Relaxed structures from a DFT study of a vacancy of O next to a vacancy of Si in ZrSiO4 (I41/amd)

They can include metastable forms and reference structures, such as a clean host or a free molecule. Learned potentials proposed many of the starting structures, and made any amorphous part.

A periodic cell (O119Si29Zr30, charge -2), relaxed in HSE06:
178
Lattice="-9.9233 3.3078 -8.9489 3.3078 9.9233 8.9489 9.9233 -3.3078 -8.9489" pbc="T T T"
O 0.012 1.216 -15.971
O 1.195 3.325 -14.5
O 1.21 -0.015 -13.83
Zr 3.319 -0.002 -13.421
Si -0.024 3.307 -13.415
O 3.293 2.096 -13.006
O 0.014 2.071 -12.375
O -0.002 4.543 -12.378
Zr 0.019 0.018 -11.927
Si 3.283 3.311 -11.932
O 2.101 -0.011 -11.51
O 4.53 0.007 -11.511
O 2.08 6.629 -11.519
O 4.526 3.314 -10.892
O -4.62 3.255 -10.79
O -2.005 3.262 -10.794
O 2.095 3.311 -10.848
Si 3.315 -0.003 -10.436
Zr -6.484 3.313 -10.41
Zr -0.144 3.311 -10.416
Si 3.289 6.622 -10.441
O 6.615 -1.189 -10.031
O 0.005 1.186 -10.025
O 6.614 1.242 -10.036
O 0.002 5.436 -10.029
O -3.305 1.166 -9.357
O 3.311 1.213 -9.37
O -3.314 5.441 -9.364
O 3.296 5.409 -9.369
O 3.283 7.831 -9.361
Zr -3.314 3.305 -9.275
Si 6.614 0.029 -8.96
Zr 3.269 3.31 -8.977
Zr -9.894 3.313 -8.946
Si -0.002 6.632 -8.949
O 5.384 3.391 -8.59
O -7.859 3.303 -8.477
O -5.404 3.317 -8.46
O -1.22 3.305 -8.468
O 1.235 3.296 -8.488
O 1.22 -0.013 -7.874
O 5.39 0.022 -7.901
O 7.839 0.03 -7.902
O -1.209 6.617 -7.866
O 1.211 6.611 -7.868
O 5.394 6.621 -7.882
Zr 3.313 -0.005 -7.451
Si 6.603 3.418 -7.531
Zr -3.319 6.573 -7.469
Zr 3.315 6.613 -7.457
Si -6.626 3.306 -7.432
Si 0.004 3.289 -7.445
O -3.304 2.052 -7.002
O 3.327 2.087 -7.043
O 3.301 4.528 -7.041
O -3.306 4.572 -6.992
O 3.294 8.701 -7.03
O 6.608 2.159 -6.543
O 0.015 2.076 -6.36
O -6.641 4.526 -6.356
O 0.015 4.507 -6.366
O 6.604 4.573 -6.413
O 0.007 8.717 -6.379
O 6.618 -2.069 -6.187
Zr 6.613 0.2 -5.963
Si -3.305 3.309 -6.002
Si 3.303 3.306 -5.975
Zr -6.631 6.613 -5.961
Zr -0.003 6.569 -5.995
Si 3.308 9.917 -5.96
Zr 6.624 6.609 -5.933
O 4.531 -0.06 -5.551
O 8.693 -0.054 -5.552
O 2.102 0.009 -5.547
O -4.533 6.641 -5.543
O -2.08 6.637 -5.541
O 2.084 6.612 -5.542
O 4.516 6.625 -5.546
O -4.516 3.309 -4.895
O -2.093 3.302 -4.896
O 2.088 3.305 -4.9
O 4.517 3.311 -4.908
O 8.709 3.322 -4.914
O -2.089 9.903 -4.896
O 2.085 9.906 -4.89
Si 3.324 -0.005 -4.467
Zr 6.612 3.167 -4.498
Zr -0.003 3.277 -4.472
Si -3.309 6.627 -4.487
Si 3.305 6.614 -4.473
Zr 0 9.756 -4.47
O 6.614 1.215 -4.298
O 0.003 5.367 -4.064
O 6.623 5.405 -4.054
O -6.637 7.833 -4.063
O 0.011 7.775 -4.068
O -0.008 1.199 -4.039
O 6.632 7.837 -4.028
O -3.307 1.214 -3.392
O 3.302 1.227 -3.425
O -3.307 5.408 -3.421
O 3.31 5.398 -3.402
O 9.922 5.401 -3.382
O -3.299 7.841 -3.408
O 3.299 7.83 -3.4
Zr -3.305 3.313 -3.007
Zr 3.319 3.285 -2.99
Zr 9.902 3.298 -2.99
Si 0.007 6.557 -2.98
Si 6.63 6.601 -2.975
Zr -3.329 9.949 -2.978
O -1.216 3.303 -2.561
O 1.213 3.305 -2.566
O 5.393 3.303 -2.576
O 7.834 3.303 -2.575
O -5.417 9.917 -2.564
O -1.193 9.956 -2.621
O 1.195 9.953 -2.621
O 1.196 -0.008 -1.885
O -1.215 6.593 -1.935
O 1.224 6.593 -1.921
O 5.408 6.62 -1.903
O 7.84 6.619 -1.883
Si 0.003 3.308 -1.489
Si 6.613 3.316 -1.513
Zr -3.322 6.634 -1.524
Zr 3.322 6.609 -1.497
Zr 9.929 6.639 -1.459
Si 0.001 9.928 -1.513
O 3.295 2.116 -1.074
O 3.308 4.538 -1.067
O -3.293 8.723 -1.09
O 3.297 8.694 -1.072
O -3.319 11.125 -1.078
O 9.918 4.564 -1.037
O 0.008 8.682 -0.481
O -0.002 2.101 -0.408
O 0.004 4.532 -0.428
O 6.622 4.542 -0.442
O 6.617 8.706 -0.414
Si 3.3 3.318 0.002
Zr -0.001 6.625 -0.008
Zr 6.624 6.609 0.014
Si -3.307 9.928 0.003
Si 3.308 9.91 0.005
O 2.095 6.619 0.416
O 4.526 6.617 0.421
O -2.094 6.696 0.364
O 8.717 6.704 0.49
O 11.139 6.706 0.483
O 2.083 3.317 1.076
O 4.508 3.319 1.081
O -2.093 9.923 1.076
O 2.1 9.906 1.085
Zr -0.01 3.303 1.499
Si 3.308 6.616 1.49
Zr 0 9.967 1.494
Si 9.933 6.705 1.571
O -0.019 5.407 1.9
O 6.618 5.392 1.905
O 0.005 7.839 1.887
O 6.595 7.823 1.92
O 3.299 5.402 2.562
O 3.317 7.827 2.568
O -3.323 12.016 2.6
Si -0.002 6.63 2.968
Si 6.611 6.601 2.984
Zr 3.314 9.916 2.997
O -1.208 9.915 3.414
O 1.227 9.904 3.421
O 1.216 6.631 4.039
O 5.395 6.597 4.057
Zr 3.295 6.613 4.473
Si 0.006 9.916 4.487
O 3.309 8.701 4.903
O 6.593 8.682 5.521
Si 3.309 9.91 5.991
O 2.074 9.92 7.053

A periodic cell (O119Si29Zr30, charge -3, net moment 1 μB), relaxed in HSE06:
178
Lattice="-9.9233 3.3078 -8.9489 3.3078 9.9233 8.9489 9.9233 -3.3078 -8.9489" pbc="T T T"
O 0.017 1.214 -15.986
Si 0.011 -0.003 -14.917
O 1.21 3.321 -14.492
O 1.22 -0.013 -13.839
Zr 3.314 -0.008 -13.419
Si -0.011 3.306 -13.41
O 3.3 2.094 -13.002
O 0.028 2.075 -12.366
O 0.01 4.543 -12.372
Zr -0.006 0.022 -11.93
Si 3.29 3.309 -11.928
O 2.096 -0.009 -11.512
O 4.527 0.005 -11.509
O 2.087 6.627 -11.517
O 4.531 3.31 -10.886
O -4.621 3.272 -10.779
O -1.997 3.274 -10.78
O 2.103 3.312 -10.843
Si 3.308 -0.004 -10.438
Zr -6.482 3.307 -10.406
Zr -0.138 3.31 -10.408
Si 3.3 6.618 -10.442
O 6.615 -1.197 -10.032
O 0.018 1.192 -10.016
O 6.614 1.229 -10.03
O 0.009 5.432 -10.02
O -3.305 1.166 -9.354
O 3.308 1.211 -9.37
O -3.31 5.441 -9.357
O 3.303 5.407 -9.367
O 3.292 7.829 -9.365
Zr -3.31 3.301 -9.272
Zr -9.891 3.312 -8.959
Zr 3.274 3.307 -8.972
Si 6.614 0.016 -8.947
Si 0.001 6.633 -8.943
O 5.386 3.358 -8.578
O -7.855 3.299 -8.478
O -5.401 3.31 -8.453
O -1.215 3.315 -8.456
O 1.239 3.31 -8.48
O 1.222 -0.01 -7.869
O 5.382 0.003 -7.903
O 7.847 0.012 -7.903
O -1.209 6.626 -7.864
O 1.216 6.62 -7.866
O 5.392 6.614 -7.876
Si 6.602 3.367 -7.508
Zr -3.313 6.574 -7.466
Zr 3.312 6.614 -7.455
Zr 3.323 -0.006 -7.448
Si -6.625 3.298 -7.429
Si 0.008 3.311 -7.434
O -3.303 2.051 -6.998
O 3.317 2.088 -7.041
O 3.308 4.528 -7.037
O -3.308 4.572 -6.986
O 3.3 8.701 -7.036
O 6.608 2.116 -6.513
O 0.019 2.091 -6.357
O -6.639 4.521 -6.355
O 0.017 4.528 -6.355
O 6.604 4.551 -6.419
O 0.008 8.723 -6.411
O 6.619 -2.054 -6.329
Zr 0.008 0.001 -5.956
Si -3.306 3.307 -5.998
Si 3.303 3.306 -5.971
Zr -6.629 6.61 -5.959
Zr -0.003 6.617 -5.962
Zr 6.614 0.093 -5.897
Zr 6.622 6.588 -5.935
O 4.508 -0.053 -5.556
O 8.72 -0.044 -5.557
O 2.092 0.005 -5.541
O -4.534 6.639 -5.538
O -2.087 6.638 -5.539
O 2.09 6.614 -5.541
O 4.516 6.623 -5.544
O -4.517 3.307 -4.892
O -2.095 3.304 -4.893
O 2.086 3.31 -4.898
O 4.511 3.305 -4.9
O 8.718 3.315 -4.905
O -2.106 9.917 -4.907
O 2.102 9.922 -4.902
Si 3.316 -0.008 -4.461
Zr 6.613 3.122 -4.496
Zr -0.003 3.298 -4.47
Si -3.311 6.627 -4.48
Si 3.306 6.615 -4.469
Zr 0 9.898 -4.523
O 6.616 1.218 -4.252
O 6.615 5.404 -4.062
O -6.631 7.832 -4.059
O 0.01 7.798 -4.052
O -0.004 1.208 -4.044
O 0 5.379 -4.049
O 6.625 7.836 -4.031
O -3.309 1.214 -3.401
O 3.295 1.227 -3.421
O -3.306 5.405 -3.415
O 3.305 5.398 -3.399
O 9.924 5.399 -3.391
O -3.304 7.838 -3.402
O 3.305 7.83 -3.396
Zr -3.307 3.311 -2.999
Zr 3.322 3.284 -2.987
Zr 9.903 3.294 -2.985
Si 0.005 6.591 -2.98
Si 6.621 6.596 -2.984
Zr -3.301 9.947 -2.978
O -1.217 3.306 -2.559
O 1.214 3.311 -2.565
O 5.389 3.301 -2.564
O 7.839 3.303 -2.564
O -5.409 9.914 -2.565
O -1.219 9.947 -2.585
O 1.223 9.946 -2.584
O 1.197 -0.004 -1.888
O -1.215 6.596 -1.92
O 1.22 6.596 -1.909
O 5.403 6.614 -1.906
O 7.834 6.615 -1.9
Si 0.003 3.312 -1.489
Si 6.614 3.312 -1.51
Zr -3.316 6.626 -1.51
Zr 3.313 6.613 -1.494
Zr 9.927 6.63 -1.481
Si 0.002 9.926 -1.521
O 3.292 2.114 -1.07
O 3.305 4.537 -1.063
O -3.303 8.71 -1.078
O 3.306 8.693 -1.064
O -3.326 11.121 -1.068
O 9.922 4.552 -1.05
O 0.006 8.687 -0.465
O 0.002 2.099 -0.416
O 0.006 4.531 -0.423
O 6.618 4.54 -0.441
O 6.61 8.702 -0.421
Si 3.299 3.317 0.004
Zr -0.004 6.628 -0.006
Zr 6.619 6.606 0.002
Si -3.31 9.92 0.007
Si 3.314 9.912 0.007
O 2.093 6.619 0.421
O 4.522 6.613 0.42
O -2.096 6.665 0.379
O 8.713 6.667 0.437
O 11.145 6.668 0.43
O 2.084 3.315 1.079
O 4.51 3.317 1.083
O -2.096 9.916 1.078
O 2.104 9.911 1.085
Zr -0.018 3.305 1.501
Si 3.307 6.616 1.493
Si 9.933 6.674 1.51
Zr -0.001 9.964 1.485
O -0.007 5.408 1.903
O 6.612 5.391 1.9
O 0.004 7.839 1.894
O 6.591 7.82 1.906
O 3.299 5.401 2.564
O 3.317 7.829 2.566
O -3.324 12.007 2.601
Si 0.002 6.628 2.973
Si 6.601 6.602 2.977
O -1.21 9.912 3.41
O 1.228 9.905 3.418
O 1.223 6.631 4.041
O 5.386 6.598 4.049
Zr 3.302 6.614 4.477
Si 0.005 9.915 4.479
O 3.313 8.705 4.898
O 6.583 8.685 5.531
Si 3.314 9.917 5.981
O 2.077 9.921 7.035

A periodic cell (O119Si29Zr30, charge -2), relaxed in DD-r2SCAN (25.7% exact exchange):
178
Lattice="-9.8774 3.2925 -8.9279 3.2925 9.8774 8.9279 9.8774 -3.2925 -8.9279" pbc="T T T"
O 0.015 1.207 -15.929
O 1.193 3.307 -14.461
O 1.208 -0.02 -13.803
Zr 3.305 -0.007 -13.39
Si -0.021 3.288 -13.384
O 3.278 2.08 -12.971
O 0.022 2.057 -12.351
O 0.002 4.519 -12.354
Zr 0.021 0.015 -11.898
Si 3.268 3.291 -11.904
O 2.092 -0.016 -11.478
O 4.512 0.003 -11.479
O 2.071 6.596 -11.486
O 4.506 3.295 -10.871
O -4.598 3.232 -10.773
O -1.994 3.239 -10.777
O 2.084 3.292 -10.828
Si 3.302 -0.007 -10.412
Zr -6.457 3.294 -10.389
Zr -0.138 3.293 -10.394
Si 3.275 6.587 -10.416
O 6.586 -1.188 -10.002
O 0.008 1.178 -9.997
O 6.585 1.234 -10.005
O 0.005 5.406 -10
O 3.297 1.205 -9.353
O 3.281 5.379 -9.352
O -3.289 1.156 -9.336
Zr -3.298 3.285 -9.252
O -3.297 5.413 -9.345
O 3.269 7.792 -9.344
Zr 3.254 3.291 -8.955
Si 6.585 0.025 -8.937
Zr -9.847 3.294 -8.925
Si 0 6.599 -8.927
O 5.358 3.37 -8.563
O -7.819 3.283 -8.454
O 1.228 3.278 -8.464
O -5.373 3.298 -8.439
O -1.218 3.288 -8.446
O 1.216 -0.017 -7.861
O 5.365 0.015 -7.886
O 7.804 0.024 -7.887
O -1.203 6.586 -7.852
O 1.208 6.579 -7.854
O 5.369 6.586 -7.868
Si 6.572 3.395 -7.511
Zr -3.302 6.541 -7.452
Zr 3.299 -0.01 -7.433
Si -6.59 3.287 -7.417
Si 0 3.272 -7.429
Zr 3.3 6.579 -7.44
O -3.288 2.04 -6.983
O 3.313 2.073 -7.021
O -3.289 4.547 -6.973
O 3.286 4.504 -7.02
O 3.279 8.657 -7.008
O 6.578 2.143 -6.528
O 0.013 2.063 -6.352
O 0.013 4.485 -6.358
O 6.574 4.547 -6.402
O 0.008 8.676 -6.366
O -6.607 4.502 -6.347
O 6.589 -2.059 -6.18
Si -3.289 3.29 -5.989
Si 3.289 3.288 -5.961
Zr -0.003 6.538 -5.98
Zr 6.583 0.19 -5.944
Zr -6.599 6.578 -5.947
Zr 6.595 6.574 -5.92
Si 3.295 9.868 -5.946
O 4.51 -0.067 -5.533
O 8.656 -0.061 -5.534
O 2.091 0.006 -5.53
O -4.512 6.607 -5.525
O -2.069 6.604 -5.523
O 2.074 6.579 -5.524
O 4.498 6.591 -5.528
O -4.495 3.29 -4.89
O -2.082 3.283 -4.891
O 2.077 3.286 -4.894
O 4.497 3.294 -4.901
O 8.669 3.306 -4.906
O -2.077 9.856 -4.889
O 2.076 9.86 -4.884
Si 3.308 -0.009 -4.456
Zr 6.582 3.151 -4.485
Zr -0.003 3.259 -4.462
Si -3.293 6.594 -4.476
Si 3.291 6.58 -4.462
Zr 0.001 9.715 -4.458
O 6.584 1.204 -4.28
O 0.003 5.34 -4.051
O 0.011 7.74 -4.052
O -0.007 1.192 -4.025
O 6.593 5.372 -4.038
O -6.606 7.794 -4.048
O 6.603 7.796 -4.014
O -3.29 1.206 -3.39
O 3.285 1.219 -3.422
O -3.291 5.378 -3.417
O 3.294 5.369 -3.399
O 9.878 5.372 -3.379
O -3.283 7.803 -3.405
O 3.284 7.792 -3.397
Zr -3.289 3.294 -3
Zr 3.304 3.267 -2.982
Zr 9.858 3.28 -2.982
Si 0.007 6.525 -2.973
Si 6.6 6.565 -2.968
Zr -3.313 9.899 -2.969
O 1.209 3.288 -2.555
O 5.368 3.286 -2.563
O 7.8 3.286 -2.563
O -5.39 9.866 -2.552
O -1.188 9.907 -2.608
O 1.192 9.904 -2.608
O -1.211 3.285 -2.55
O 1.195 -0.011 -1.886
O -1.211 6.559 -1.935
O 1.219 6.558 -1.922
O 5.383 6.586 -1.904
O 7.806 6.584 -1.883
Si 0.003 3.289 -1.486
Si 6.584 3.296 -1.508
Zr -3.306 6.599 -1.519
Zr 3.307 6.575 -1.493
Zr 9.884 6.605 -1.456
Si 0.002 9.879 -1.508
O 3.279 2.102 -1.067
O 3.292 4.514 -1.059
O 3.282 8.65 -1.064
O -3.277 8.677 -1.081
O -3.305 11.071 -1.07
O 9.874 4.541 -1.03
O 0.008 8.637 -0.485
O 0 2.087 -0.413
O 0.005 4.508 -0.431
O 6.592 4.519 -0.445
O 6.588 8.66 -0.418
Si 3.285 3.299 0.001
Zr 0 6.59 -0.007
Zr 6.594 6.575 0.014
Si -3.291 9.878 0.003
Si 3.295 9.861 0.005
O 2.084 6.584 0.421
O 4.507 6.583 0.425
O -2.083 6.659 0.37
O 8.677 6.671 0.493
O 11.091 6.672 0.487
O 2.073 3.298 1.068
O 4.489 3.301 1.073
O -2.082 9.872 1.068
O 2.09 9.856 1.077
Zr -0.009 3.283 1.496
Si 3.294 6.581 1.487
Zr 0.001 9.915 1.49
Si 9.888 6.672 1.566
O -0.019 5.377 1.902
O 6.59 5.363 1.906
O 0.006 7.8 1.887
O 6.564 7.784 1.921
O 3.285 5.372 2.551
O 3.303 7.788 2.557
O -3.304 11.955 2.587
Si -0.002 6.597 2.962
Si 6.581 6.567 2.977
Zr 3.299 9.867 2.989
O -1.203 9.865 3.411
O 1.223 9.854 3.417
O 1.213 6.597 4.024
O 5.37 6.562 4.043
Zr 3.281 6.579 4.463
Si 0.007 9.867 4.476
O 3.295 8.656 4.896
O 6.557 8.638 5.504
Si 3.296 9.861 5.976
O 2.067 9.871 7.031

A periodic cell (O119Si29Zr30, charge -3, net moment 1 μB), relaxed in DD-r2SCAN (25.7% exact exchange):
178
Lattice="-9.8774 3.2925 -8.9279 3.2925 9.8774 8.9279 9.8774 -3.2925 -8.9279" pbc="T T T"
O 0.019 1.207 -15.946
Si 0.012 -0.005 -14.884
O 1.207 3.304 -14.456
O 1.218 -0.017 -13.815
Zr 3.3 -0.01 -13.39
Si -0.009 3.289 -13.38
O 3.285 2.08 -12.968
O 0.014 4.521 -12.35
O 0.035 2.063 -12.344
Zr -0.005 0.02 -11.903
Si 3.274 3.292 -11.902
O 2.086 -0.013 -11.483
O 4.508 0.002 -11.479
O 2.076 6.596 -11.486
O 4.509 3.293 -10.866
O -4.6 3.253 -10.763
O -1.986 3.254 -10.764
O 2.091 3.295 -10.825
Si 3.293 -0.006 -10.416
Zr -6.455 3.29 -10.386
Zr -0.133 3.294 -10.388
Si 3.285 6.586 -10.42
O 6.585 -1.194 -10.004
O 0.021 1.186 -9.989
O 6.583 1.223 -10.001
O 0.011 5.405 -9.993
O 3.292 1.205 -9.355
O 3.287 5.379 -9.352
O 3.279 7.792 -9.35
O -3.289 1.157 -9.335
Zr -3.294 3.283 -9.251
O -3.295 5.414 -9.34
Zr 3.259 3.29 -8.952
Si 6.584 0.014 -8.926
Zr -9.845 3.295 -8.939
Si 0.002 6.601 -8.923
O 5.36 3.339 -8.553
O -7.816 3.282 -8.457
O 1.231 3.294 -8.458
O -5.371 3.293 -8.433
O -1.214 3.3 -8.436
O 1.219 -0.012 -7.857
O 5.357 0.002 -7.889
O 7.811 0.011 -7.889
O -1.204 6.596 -7.853
O 1.212 6.589 -7.855
O 5.366 6.58 -7.863
Si 6.571 3.346 -7.491
Zr -3.297 6.543 -7.451
Zr 3.308 -0.008 -7.432
Si -6.589 3.281 -7.415
Si 0.004 3.297 -7.42
Zr 3.296 6.582 -7.439
O -3.287 2.04 -6.98
O 3.302 2.077 -7.021
O -3.293 4.548 -6.97
O 3.292 4.506 -7.018
O 3.286 8.659 -7.017
O 6.576 2.101 -6.501
O 0.016 2.08 -6.35
O 6.573 4.526 -6.409
O 0.008 8.683 -6.403
O 6.59 -2.042 -6.327
O -6.605 4.499 -6.348
O 0.015 4.509 -6.348
Si -3.291 3.29 -5.987
Si 3.288 3.29 -5.959
Zr 0.008 0 -5.945
Zr 6.584 0.091 -5.876
Zr -6.597 6.577 -5.948
Zr -0.003 6.59 -5.949
Zr 6.591 6.555 -5.924
O 4.487 -0.056 -5.54
O 2.081 0.004 -5.526
O 8.681 -0.048 -5.54
O -4.514 6.606 -5.522
O -2.077 6.605 -5.523
O 2.08 6.582 -5.525
O 4.497 6.59 -5.527
O -4.497 3.289 -4.888
O -2.084 3.287 -4.889
O 2.075 3.294 -4.894
O 4.491 3.291 -4.895
O 8.677 3.301 -4.9
O -2.095 9.87 -4.901
O 2.094 9.875 -4.896
Si 3.298 -0.009 -4.453
Zr 6.583 3.114 -4.485
Zr -0.003 3.283 -4.463
Si -3.296 6.595 -4.471
Si 3.291 6.583 -4.46
Zr 0 9.865 -4.511
O 6.586 1.211 -4.236
O -0.003 1.203 -4.032
O 0 5.354 -4.036
O 6.585 5.371 -4.048
O -6.601 7.794 -4.046
O 0.01 7.765 -4.038
O 6.595 7.796 -4.02
O -3.292 1.208 -3.4
O 3.277 1.221 -3.421
O -3.291 5.377 -3.413
O 3.289 5.371 -3.398
O 9.88 5.372 -3.389
O -3.29 7.8 -3.4
O 3.29 7.794 -3.395
Zr -3.291 3.295 -2.993
Zr 3.305 3.268 -2.982
Zr 9.859 3.278 -2.98
Si 0.005 6.563 -2.975
Si 6.59 6.561 -2.979
Zr -3.286 9.898 -2.973
O 1.209 3.295 -2.556
O 5.363 3.287 -2.554
O 7.804 3.288 -2.555
O -5.383 9.865 -2.556
O -1.215 9.898 -2.573
O 1.219 9.897 -2.572
O -1.212 3.29 -2.55
O 1.196 -0.004 -1.892
O -1.211 6.563 -1.921
O 1.215 6.564 -1.911
O 5.377 6.581 -1.909
O 7.799 6.582 -1.903
Si 0.003 3.295 -1.488
Si 6.583 3.294 -1.508
Zr -3.301 6.593 -1.507
Zr 3.297 6.581 -1.492
Zr 9.882 6.598 -1.48
Si 0.002 9.878 -1.517
O 3.276 2.102 -1.065
O 3.289 4.515 -1.057
O -3.288 8.666 -1.071
O 3.292 8.65 -1.058
O -3.313 11.068 -1.063
O 9.877 4.531 -1.044
O 0.006 8.643 -0.47
O 0.002 2.087 -0.423
O 0.006 4.509 -0.429
O 6.587 4.518 -0.447
O 6.581 8.658 -0.427
Si 3.284 3.299 0.002
Zr -0.004 6.595 -0.007
Zr 6.589 6.574 0
Si -3.295 9.871 0.005
Si 3.3 9.865 0.004
O -2.086 6.631 0.383
O 2.082 6.587 0.424
O 4.503 6.58 0.422
O 8.672 6.635 0.438
O 11.096 6.635 0.431
O 2.073 3.298 1.069
O 4.49 3.301 1.072
O -2.086 9.867 1.069
O 2.094 9.862 1.075
Zr -0.017 3.288 1.496
Si 3.292 6.583 1.487
Si 9.889 6.641 1.503
Zr 0 9.914 1.478
O -0.007 5.38 1.904
O 6.582 5.364 1.899
O 0.004 7.802 1.893
O 6.56 7.782 1.905
O 3.284 5.373 2.551
O 3.302 7.792 2.553
O -3.306 11.947 2.586
Si 0.002 6.597 2.965
Si 6.571 6.57 2.968
O -1.205 9.864 3.406
O 1.224 9.858 3.412
O 1.219 6.6 4.025
O 5.36 6.564 4.032
Zr 3.287 6.582 4.465
Si 0.006 9.868 4.466
O 3.299 8.663 4.889
O 6.547 8.643 5.511
Si 3.301 9.87 5.965
O 2.069 9.874 7.011

A periodic cell (O119Si29Zr30, charge -2), relaxed in r2SCAN:
178
Lattice="-9.9343 3.3114 -8.9818 3.3114 9.9343 8.9818 9.9343 -3.3114 -8.9818" pbc="T T T"
O 0.015 1.216 -16.026
O 1.201 3.326 -14.549
O 1.216 -0.02 -13.887
Zr 3.325 -0.007 -13.471
Si -0.02 3.307 -13.464
O 3.298 2.092 -13.05
O 0.022 2.069 -12.423
O 0.001 4.546 -12.427
Zr 0.021 0.015 -11.97
Si 3.287 3.31 -11.975
O 2.081 6.634 -11.556
O 2.104 -0.016 -11.548
O 4.539 0.003 -11.549
O 2.095 3.311 -10.893
O 4.534 3.314 -10.936
O -4.621 3.254 -10.84
O -2.01 3.26 -10.844
Si 3.321 -0.007 -10.475
Zr -6.493 3.313 -10.45
Zr -0.14 3.312 -10.456
Si 3.293 6.625 -10.479
O 6.623 -1.196 -10.063
O 0.007 1.186 -10.057
O 6.623 1.241 -10.066
O 0.004 5.436 -10.06
O -3.308 1.165 -9.393
O 3.317 1.213 -9.409
O -3.316 5.443 -9.402
O 3.3 5.409 -9.408
O 3.287 7.838 -9.4
Zr -3.317 3.305 -9.303
Si 6.623 0.025 -8.991
Zr -9.904 3.313 -8.98
Zr 3.273 3.31 -9.01
Si 0 6.636 -8.981
O 5.389 3.388 -8.615
O -7.866 3.302 -8.506
O -5.404 3.316 -8.491
O -1.225 3.306 -8.498
O 1.236 3.297 -8.516
O 1.224 -0.017 -7.908
O 5.395 0.015 -7.932
O 7.85 0.024 -7.933
O -1.212 6.623 -7.899
O 1.216 6.617 -7.901
O 5.399 6.624 -7.915
Si 6.61 3.414 -7.555
Zr 3.318 -0.01 -7.478
Si -6.629 3.305 -7.462
Si 0.001 3.291 -7.474
Zr -3.321 6.579 -7.497
Zr 3.319 6.617 -7.484
O 3.332 2.084 -7.064
O 3.305 4.531 -7.063
O 3.298 8.706 -7.051
O -3.307 2.052 -7.028
O -3.308 4.573 -7.019
O 6.616 2.153 -6.564
O 0.013 2.074 -6.39
O -6.645 4.529 -6.386
O 0.014 4.512 -6.396
O 6.612 4.573 -6.439
O 0.008 8.724 -6.405
O 6.627 -2.071 -6.218
Zr 6.621 0.189 -5.979
Si -3.308 3.309 -6.025
Si 3.308 3.307 -5.997
Zr -6.637 6.616 -5.983
Zr -0.002 6.576 -6.016
Zr 6.632 6.612 -5.955
Si 3.314 9.925 -5.982
O 4.537 -0.068 -5.564
O 8.704 -0.062 -5.565
O 2.103 0.007 -5.563
O -4.539 6.644 -5.559
O -2.08 6.641 -5.557
O 2.085 6.616 -5.558
O 4.524 6.629 -5.562
O -4.522 3.309 -4.92
O -2.093 3.303 -4.92
O 2.089 3.305 -4.923
O 4.524 3.312 -4.93
O 8.717 3.323 -4.936
O -2.089 9.914 -4.917
O 2.088 9.917 -4.912
Si 3.326 -0.009 -4.482
Zr 6.62 3.167 -4.512
Zr -0.003 3.278 -4.489
Si -3.312 6.631 -4.503
Si 3.31 6.618 -4.489
Zr 0.001 9.772 -4.484
O 6.622 1.206 -4.3
O -0.007 1.2 -4.05
O 0.003 5.37 -4.076
O 6.631 5.402 -4.063
O -6.643 7.84 -4.073
O 0.011 7.785 -4.078
O 6.641 7.842 -4.04
O -3.309 1.214 -3.41
O 3.305 1.226 -3.441
O -3.31 5.408 -3.437
O 3.314 5.398 -3.42
O 9.934 5.401 -3.4
O -3.301 7.848 -3.425
O 3.303 7.838 -3.417
Zr -3.308 3.313 -3.017
Zr 3.323 3.286 -3
Zr 9.915 3.299 -3
Si 0.007 6.563 -2.991
Si 6.638 6.603 -2.987
Zr -3.332 9.956 -2.988
O -1.219 3.304 -2.566
O 1.217 3.307 -2.571
O 5.398 3.303 -2.58
O 7.845 3.303 -2.58
O -5.42 9.923 -2.568
O -1.196 9.967 -2.625
O 1.2 9.964 -2.624
O 1.202 -0.011 -1.897
O -1.218 6.598 -1.946
O 1.228 6.597 -1.933
O 5.413 6.624 -1.916
O 7.851 6.623 -1.895
Si 0.003 3.309 -1.495
Si 6.621 3.315 -1.518
Zr -3.325 6.637 -1.528
Zr 3.327 6.613 -1.503
Zr 9.941 6.643 -1.465
Si 0.002 9.936 -1.518
O 3.298 2.113 -1.073
O 3.312 4.541 -1.066
O -3.296 8.726 -1.089
O 3.301 8.699 -1.071
O -3.323 11.136 -1.077
O 9.93 4.567 -1.037
O 0.009 8.686 -0.487
O -0.001 2.098 -0.415
O 0.005 4.536 -0.433
O 6.63 4.546 -0.448
O 6.626 8.709 -0.42
Si 3.304 3.318 0.001
Zr 0 6.628 -0.008
Zr 6.633 6.613 0.014
Si -3.31 9.935 0.003
Si 3.313 9.918 0.005
O 2.096 6.622 0.423
O 4.534 6.621 0.426
O -2.094 6.696 0.373
O 8.726 6.708 0.495
O 11.156 6.709 0.488
O 2.084 3.318 1.075
O 4.516 3.32 1.08
O -2.093 9.928 1.075
O 2.101 9.913 1.084
Zr -0.009 3.302 1.505
Si 3.313 6.619 1.495
Zr 0.001 9.972 1.499
Si 9.945 6.709 1.576
O -0.019 5.407 1.913
O 6.627 5.393 1.917
O 0.006 7.846 1.899
O 6.602 7.83 1.932
O 3.304 5.402 2.567
O 3.322 7.834 2.572
O -3.324 12.023 2.603
Si -0.002 6.634 2.98
Si 6.619 6.604 2.995
Zr 3.318 9.924 3.007
O -1.21 9.923 3.43
O 1.231 9.912 3.437
O 1.22 6.635 4.049
O 5.4 6.6 4.068
Zr 3.3 6.617 4.49
Si 0.007 9.924 4.503
O 3.314 8.706 4.925
O 6.595 8.688 5.539
Si 3.315 9.918 6.012
O 2.077 9.928 7.074
